Relaxed structures from a DFT study of chain-C6 adsorbed on Co/Si-terminated CoSi(100)

They can include metastable forms and reference structures, such as a clean host or a free molecule. Learned potentials proposed many of the starting structures, and made any amorphous part.

A slab (C6Co48Si48), relaxed in rev-vdW-DF2 with the first 48 atoms held:
102
Lattice="12.4992 0 0 -3.1248 9.3744 0 0 0 22.5" pbc="T T F"
Co 0 2.219 6
Co 6.25 2.219 6
Co 3.125 5.344 6
Co 9.374 5.344 6
Co 0 8.469 6
Co 6.25 8.469 6
Si 0.983 0 6.055
Si 7.232 0 6.055
Si 4.107 3.125 6.055
Si 10.357 3.125 6.055
Si 0.983 6.25 6.055
Si 7.232 6.25 6.055
Si 4.687 0.58 6.874
Si 10.937 0.58 6.874
Co 2.468 1.562 6.929
Co 8.718 1.562 6.929
Si 1.562 3.704 6.874
Si 7.812 3.704 6.874
Co -0.657 4.687 6.929
Co 5.593 4.687 6.929
Si -1.562 6.829 6.874
Si 4.687 6.829 6.874
Co 2.468 7.812 6.929
Co 8.718 7.812 6.929
Co 4.687 2.468 8.21
Co 10.937 2.468 8.21
Co 1.562 5.593 8.21
Co 7.812 5.593 8.21
Co -1.562 8.718 8.21
Co 4.687 8.718 8.21
Si 0.58 1.562 8.264
Si 6.829 1.562 8.264
Si 3.704 4.687 8.264
Si 9.954 4.687 8.264
Si 0.58 7.812 8.264
Si 6.829 7.812 8.264
Co 5.344 0 9.139
Co 11.594 0 9.139
Si 3.125 0.983 9.084
Si 9.374 0.983 9.084
Co 2.219 3.125 9.139
Co 8.469 3.125 9.139
Si 0 4.107 9.084
Si 6.25 4.107 9.084
Co -0.906 6.25 9.139
Co 5.344 6.25 9.139
Si 3.125 7.232 9.084
Si 9.374 7.232 9.084
Co 0.017 2.205 10.435
Co 6.272 2.222 10.429
Co 3.119 5.342 10.412
Co 9.375 5.331 10.429
Co -0.01 8.474 10.424
Co 6.279 8.459 10.416
Si 4.127 9.357 10.444
Si 0.982 0.01 10.517
Si 4.116 3.135 10.487
Si 10.362 3.125 10.497
Si 7.23 6.241 10.501
Si 0.97 6.254 10.478
Si 4.684 0.552 11.271
Si 10.953 0.57 11.31
Co 8.774 1.544 11.278
Si 1.553 3.706 11.301
Si 7.804 3.698 11.338
Co -0.648 4.649 11.318
Si -1.572 6.802 11.309
Si 4.689 6.841 11.281
Co 2.467 7.799 11.29
Co 8.728 7.778 11.325
Co 2.492 1.577 11.403
Co 5.591 4.689 11.381
Si 6.96 1.441 12.645
Co 4.756 2.392 12.614
Co 10.981 2.495 12.646
Co 1.575 5.642 12.605
Co 7.854 5.606 12.643
Co -1.555 8.705 12.646
Co 4.733 8.728 12.57
Si 3.678 4.793 12.677
Si 0.608 7.77 12.84
Si 0.609 1.573 12.86
Si 9.949 4.637 12.882
Si 6.849 7.816 12.858
Co -0.937 6.175 13.417
Co 8.456 9.33 13.419
Co 2.235 9.356 13.391
Si 3.127 0.719 13.529
Si 9.468 0.928 13.49
Co 8.38 3.036 13.501
Co 2.309 3.156 13.522
Si 0.102 4.083 13.478
Co 5.23 6.302 13.53
Si 9.443 7.167 13.492
Si 3.143 7.267 13.482
Si 6.364 4.42 13.791
C 6.282 2.599 14.057
C 5.253 1.626 14.427
C 3.843 2.058 14.677
C 3.432 3.358 15.061
C 4.976 5.303 15.068
C 4.203 4.365 15.512

A slab (C6Co48Si48), relaxed in rev-vdW-DF2 with the first 48 atoms held:
102
Lattice="12.4992 0 0 -3.1248 9.3744 0 0 0 22.5" pbc="T T F"
Co 0 2.219 6
Co 6.25 2.219 6
Co 3.125 5.344 6
Co 9.374 5.344 6
Co 0 8.469 6
Co 6.25 8.469 6
Si 0.983 0 6.055
Si 7.232 0 6.055
Si 4.107 3.125 6.055
Si 10.357 3.125 6.055
Si 0.983 6.25 6.055
Si 7.232 6.25 6.055
Si 4.687 0.58 6.874
Si 10.937 0.58 6.874
Co 2.468 1.562 6.929
Co 8.718 1.562 6.929
Si 1.562 3.704 6.874
Si 7.812 3.704 6.874
Co -0.657 4.687 6.929
Co 5.593 4.687 6.929
Si -1.562 6.829 6.874
Si 4.687 6.829 6.874
Co 2.468 7.812 6.929
Co 8.718 7.812 6.929
Co 4.687 2.468 8.21
Co 10.937 2.468 8.21
Co 1.562 5.593 8.21
Co 7.812 5.593 8.21
Co -1.562 8.718 8.21
Co 4.687 8.718 8.21
Si 0.58 1.562 8.264
Si 6.829 1.562 8.264
Si 3.704 4.687 8.264
Si 9.954 4.687 8.264
Si 0.58 7.812 8.264
Si 6.829 7.812 8.264
Co 5.344 0 9.139
Co 11.594 0 9.139
Si 3.125 0.983 9.084
Si 9.374 0.983 9.084
Co 2.219 3.125 9.139
Co 8.469 3.125 9.139
Si 0 4.107 9.084
Si 6.25 4.107 9.084
Co -0.906 6.25 9.139
Co 5.344 6.25 9.139
Si 3.125 7.232 9.084
Si 9.374 7.232 9.084
Co 0.008 2.217 10.425
Co 6.269 2.226 10.419
Co 9.386 5.339 10.424
Co 3.137 5.362 10.433
Co 0.011 8.46 10.427
Co 6.265 8.457 10.415
Si 4.11 3.137 10.47
Si 10.36 3.122 10.495
Si 7.23 6.247 10.499
Si 0.991 6.255 10.512
Si -2.145 9.37 10.493
Si 4.104 9.351 10.496
Si 4.69 0.571 11.3
Si 10.944 0.559 11.302
Co 2.466 1.548 11.289
Co 8.737 1.511 11.299
Si 1.56 3.711 11.299
Si 7.837 3.691 11.288
Co -0.633 4.666 11.311
Co 5.604 4.68 11.342
Si -1.561 6.817 11.303
Si 4.705 6.814 11.326
Co 8.735 7.777 11.315
Co 2.481 7.802 11.39
Co 4.722 2.496 12.554
Co 10.977 2.48 12.611
Co 7.852 5.59 12.611
Co -1.506 8.746 12.617
Co 4.722 8.687 12.609
Co 1.632 5.636 12.659
Si 6.844 1.553 12.76
Si 3.728 4.674 12.81
Si 9.981 4.661 12.848
Si 0.603 7.8 12.804
Si 0.602 1.552 12.852
Si 6.844 7.763 12.852
Si 3.181 1.002 13.431
Co 8.475 3.038 13.381
Co 2.2 3.093 13.397
Co -0.919 6.201 13.407
Co 8.458 9.307 13.405
Co 5.316 0.037 13.513
Si 9.464 0.903 13.453
Si 6.37 4 13.499
Si 0.096 4.079 13.465
Si 9.47 7.185 13.468
Co 5.349 6.138 13.584
Si 3.23 7.156 13.673
C 5.439 4.998 15.036
C 2.692 8.254 15.059
C 5.646 0.071 15.533
C 5.51 3.851 15.627
C 5.594 1.333 15.968
C 5.535 2.588 16.049

A slab (C6Co48Si48), relaxed in rev-vdW-DF2 with the first 48 atoms held:
102
Lattice="12.4992 0 0 -3.1248 9.3744 0 0 0 22.5" pbc="T T F"
Co 0 2.219 6
Co 6.25 2.219 6
Co 3.125 5.344 6
Co 9.374 5.344 6
Co 0 8.469 6
Co 6.25 8.469 6
Si 0.983 0 6.055
Si 7.232 0 6.055
Si 4.107 3.125 6.055
Si 10.357 3.125 6.055
Si 0.983 6.25 6.055
Si 7.232 6.25 6.055
Si 4.687 0.58 6.874
Si 10.937 0.58 6.874
Co 2.468 1.562 6.929
Co 8.718 1.562 6.929
Si 1.562 3.704 6.874
Si 7.812 3.704 6.874
Co -0.657 4.687 6.929
Co 5.593 4.687 6.929
Si -1.562 6.829 6.874
Si 4.687 6.829 6.874
Co 2.468 7.812 6.929
Co 8.718 7.812 6.929
Co 4.687 2.468 8.21
Co 10.937 2.468 8.21
Co 1.562 5.593 8.21
Co 7.812 5.593 8.21
Co -1.562 8.718 8.21
Co 4.687 8.718 8.21
Si 0.58 1.562 8.264
Si 6.829 1.562 8.264
Si 3.704 4.687 8.264
Si 9.954 4.687 8.264
Si 0.58 7.812 8.264
Si 6.829 7.812 8.264
Co 5.344 0 9.139
Co 11.594 0 9.139
Si 3.125 0.983 9.084
Si 9.374 0.983 9.084
Co 2.219 3.125 9.139
Co 8.469 3.125 9.139
Si 0 4.107 9.084
Si 6.25 4.107 9.084
Co -0.906 6.25 9.139
Co 5.344 6.25 9.139
Si 3.125 7.232 9.084
Si 9.374 7.232 9.084
Co 0.011 2.209 10.437
Co 6.278 2.208 10.416
Si 4.124 3.103 10.437
Co 9.377 5.335 10.432
Co 3.117 5.354 10.409
Co -0.01 8.465 10.433
Co 6.263 8.457 10.415
Si 0.982 0.012 10.524
Si 10.36 3.131 10.494
Si 0.975 6.261 10.513
Si 7.238 6.253 10.485
Si 4.115 9.352 10.458
Si 4.673 0.55 11.268
Si 10.939 0.57 11.306
Co 8.761 1.541 11.281
Si 1.546 3.706 11.294
Si 7.811 3.698 11.338
Co -0.647 4.664 11.314
Co 5.638 4.665 11.288
Si -1.573 6.817 11.314
Si 4.668 6.84 11.294
Co 8.723 7.787 11.32
Co 2.492 1.571 11.398
Co 2.461 7.8 11.374
Si 3.763 4.67 12.524
Co 4.768 2.425 12.571
Co 10.961 2.49 12.632
Co 7.849 5.631 12.635
Co 4.72 8.739 12.598
Si 6.95 1.47 12.667
Co 1.623 5.584 12.653
Co -1.562 8.725 12.671
Si 0.594 1.582 12.873
Si 9.941 4.645 12.871
Si 0.601 7.788 12.884
Si 6.825 7.812 12.857
Co 5.27 0.093 13.424
Co -0.947 6.19 13.426
Co 8.438 9.33 13.412
Si 9.456 0.931 13.495
Co 8.361 3.047 13.502
Co 2.272 3.171 13.469
Si 0.034 4.079 13.471
Co 5.197 6.283 13.454
Si 9.434 7.185 13.488
Si 3.057 0.785 13.601
Si 6.324 4.417 13.667
Si 3.16 7.541 13.729
C 6.217 2.642 14.099
C 3.221 5.748 14.145
C 5.121 1.746 14.444
C 3.723 2.125 14.806
C 3.112 4.59 14.916
C 3.268 3.369 15.271

A slab (C6Co48Si48), relaxed in rev-vdW-DF2 with the first 48 atoms held:
102
Lattice="12.4992 0 0 -3.1248 9.3744 0 0 0 22.5" pbc="T T F"
Co 0 2.219 6
Co 6.25 2.219 6
Co 3.125 5.344 6
Co 9.374 5.344 6
Co 0 8.469 6
Co 6.25 8.469 6
Si 0.983 0 6.055
Si 7.232 0 6.055
Si 4.107 3.125 6.055
Si 10.357 3.125 6.055
Si 0.983 6.25 6.055
Si 7.232 6.25 6.055
Si 4.687 0.58 6.874
Si 10.937 0.58 6.874
Co 2.468 1.562 6.929
Co 8.718 1.562 6.929
Si 1.562 3.704 6.874
Si 7.812 3.704 6.874
Co -0.657 4.687 6.929
Co 5.593 4.687 6.929
Si -1.562 6.829 6.874
Si 4.687 6.829 6.874
Co 2.468 7.812 6.929
Co 8.718 7.812 6.929
Co 4.687 2.468 8.21
Co 10.937 2.468 8.21
Co 1.562 5.593 8.21
Co 7.812 5.593 8.21
Co -1.562 8.718 8.21
Co 4.687 8.718 8.21
Si 0.58 1.562 8.264
Si 6.829 1.562 8.264
Si 3.704 4.687 8.264
Si 9.954 4.687 8.264
Si 0.58 7.812 8.264
Si 6.829 7.812 8.264
Co 5.344 0 9.139
Co 11.594 0 9.139
Si 3.125 0.983 9.084
Si 9.374 0.983 9.084
Co 2.219 3.125 9.139
Co 8.469 3.125 9.139
Si 0 4.107 9.084
Si 6.25 4.107 9.084
Co -0.906 6.25 9.139
Co 5.344 6.25 9.139
Si 3.125 7.232 9.084
Si 9.374 7.232 9.084
Co 0.015 2.228 10.427
Co 6.255 2.22 10.426
Co 3.126 5.338 10.424
Co 9.404 5.342 10.412
Co 0.015 8.463 10.432
Co 6.256 8.458 10.426
Si 0.988 0 10.488
Si 4.106 3.124 10.497
Si 10.367 3.132 10.492
Si 7.237 6.246 10.469
Si 0.985 6.253 10.51
Si 4.1 9.368 10.489
Si 4.686 0.572 11.304
Si 10.939 0.581 11.284
Co 2.477 1.542 11.309
Co 8.728 1.537 11.289
Si 1.563 3.706 11.316
Si 7.825 3.688 11.286
Co -0.631 4.692 11.348
Co 5.605 4.683 11.33
Si -1.543 6.815 11.327
Si 4.673 6.804 11.324
Co 2.474 7.78 11.34
Co 8.741 7.787 11.282
Co 4.726 2.492 12.621
Co 10.979 2.48 12.607
Co 7.881 5.61 12.561
Co -1.548 8.714 12.609
Co 4.688 8.704 12.59
Co 1.613 5.64 12.668
Si 6.848 7.783 12.742
Si 9.991 4.644 12.808
Si 3.722 4.672 12.801
Si 0.607 1.537 12.872
Si 6.863 1.53 12.857
Si 0.571 7.783 12.882
Si 9.435 0.925 13.442
Co 2.206 3.079 13.412
Co 8.473 3.059 13.385
Si 6.389 4.025 13.448
Co 2.183 9.342 13.408
Co 8.419 9.332 13.382
Si 3.189 0.94 13.463
Si 0.097 4.054 13.514
Co 5.428 6.13 13.505
Si 9.378 7.224 13.486
Co -0.959 6.139 13.608
Si 3.119 7.225 13.64
C -2.06 6.362 15.042
C 4.324 6.839 14.986
C 5.52 6.704 15.47
C 9.279 6.567 15.59
C 6.765 6.702 15.95
C 8.021 6.643 16.026

A slab (C6Co48Si48), relaxed in rev-vdW-DF2 with the first 48 atoms held:
102
Lattice="12.4992 0 0 -3.1248 9.3744 0 0 0 22.5" pbc="T T F"
Co 0 2.219 6
Co 6.25 2.219 6
Co 3.125 5.344 6
Co 9.374 5.344 6
Co 0 8.469 6
Co 6.25 8.469 6
Si 0.983 0 6.055
Si 7.232 0 6.055
Si 4.107 3.125 6.055
Si 10.357 3.125 6.055
Si 0.983 6.25 6.055
Si 7.232 6.25 6.055
Si 4.687 0.58 6.874
Si 10.937 0.58 6.874
Co 2.468 1.562 6.929
Co 8.718 1.562 6.929
Si 1.562 3.704 6.874
Si 7.812 3.704 6.874
Co -0.657 4.687 6.929
Co 5.593 4.687 6.929
Si -1.562 6.829 6.874
Si 4.687 6.829 6.874
Co 2.468 7.812 6.929
Co 8.718 7.812 6.929
Co 4.687 2.468 8.21
Co 10.937 2.468 8.21
Co 1.562 5.593 8.21
Co 7.812 5.593 8.21
Co -1.562 8.718 8.21
Co 4.687 8.718 8.21
Si 0.58 1.562 8.264
Si 6.829 1.562 8.264
Si 3.704 4.687 8.264
Si 9.954 4.687 8.264
Si 0.58 7.812 8.264
Si 6.829 7.812 8.264
Co 5.344 0 9.139
Co 11.594 0 9.139
Si 3.125 0.983 9.084
Si 9.374 0.983 9.084
Co 2.219 3.125 9.139
Co 8.469 3.125 9.139
Si 0 4.107 9.084
Si 6.25 4.107 9.084
Co -0.906 6.25 9.139
Co 5.344 6.25 9.139
Si 3.125 7.232 9.084
Si 9.374 7.232 9.084
Co 0.019 2.221 10.424
Co 6.249 2.208 10.418
Co 3.153 5.333 10.414
Co 9.382 5.34 10.409
Si 1.003 6.224 10.441
Co 0.013 8.461 10.434
Co 6.262 8.482 10.432
Si 0.986 0.009 10.515
Si 7.235 0.011 10.504
Si 4.11 3.113 10.495
Si 10.359 3.123 10.485
Si 7.235 6.267 10.474
Si 4.679 0.572 11.338
Si 10.938 0.58 11.306
Co 2.483 1.549 11.342
Si 1.562 3.689 11.297
Si 7.804 3.682 11.308
Co -0.654 4.692 11.331
Co 5.605 4.659 11.302
Si -1.583 6.809 11.313
Si 4.704 6.823 11.302
Co 2.514 7.786 11.277
Co 8.735 7.804 11.31
Co 8.703 1.568 11.359
Co 4.755 2.496 12.636
Co 10.987 2.495 12.591
Co 1.613 5.601 12.57
Co 7.837 5.61 12.553
Si 0.649 7.677 12.616
Co -1.514 8.659 12.623
Co 4.714 8.726 12.633
Si 3.743 4.698 12.833
Si 9.952 4.655 12.75
Si 6.848 1.507 12.908
Si 0.619 1.576 12.898
Si 6.853 7.816 12.869
Co 2.169 3.19 13.442
Co 5.355 6.194 13.411
Co 8.452 9.361 13.401
Si 9.467 0.959 13.507
Co 8.481 3.064 13.541
Si 0.068 4.07 13.497
Si 6.334 4.074 13.463
Co -0.899 6.166 13.532
Si 3.217 7.163 13.478
Co 2.157 9.256 13.474
Si 3.176 1.248 13.634
Si 9.309 7.214 13.589
C 0.194 8.853 14.123
C -0.474 7.86 14.824
C 8.987 4.074 14.985
C 10.158 6.292 15.136
C 9.557 5.082 15.498
C -1.179 6.997 15.48
